Relaxed structures from a DFT study of these cases:
- the sublimation ZnCl2(s) → ZnCl2(g); framework structure, 4 formula units per primitive cell
- the sublimation 2 ZnCl2(s) → Zn2Cl4(g); framework structure, 4 formula units per primitive cell
- gaseous ZnCl2 in the saturated vapor over solid ZnCl2; framework structure, 4 formula units per primitive cell
- gaseous Zn2Cl4 in the saturated vapor over solid ZnCl2; framework structure, 4 formula units per primitive cell
- gaseous Zn2Cl4, the dimer of ZnCl2; 4 formula units per primitive cell

They can include metastable forms, forms that only their symmetry keeps from distorting, and reference structures, such as a clean host or a free molecule. Many lattices were held, and may come from another functional.

The crystal (ZnCl2), relaxed in rev-vdW-DF2 with the lattice free:
{"group": "Pna2_1", "cell": {"a": 6.42, "b": 7.537, "c": 6.117}, "sites": [["Cl", "4a", 0.0763, 0.1271, 0.9995], ["Cl", "4a", 0.0804, 0.6254, 0.0009], ["Zn", "4a", 0.0842, 0.1247, 0.3746]]}
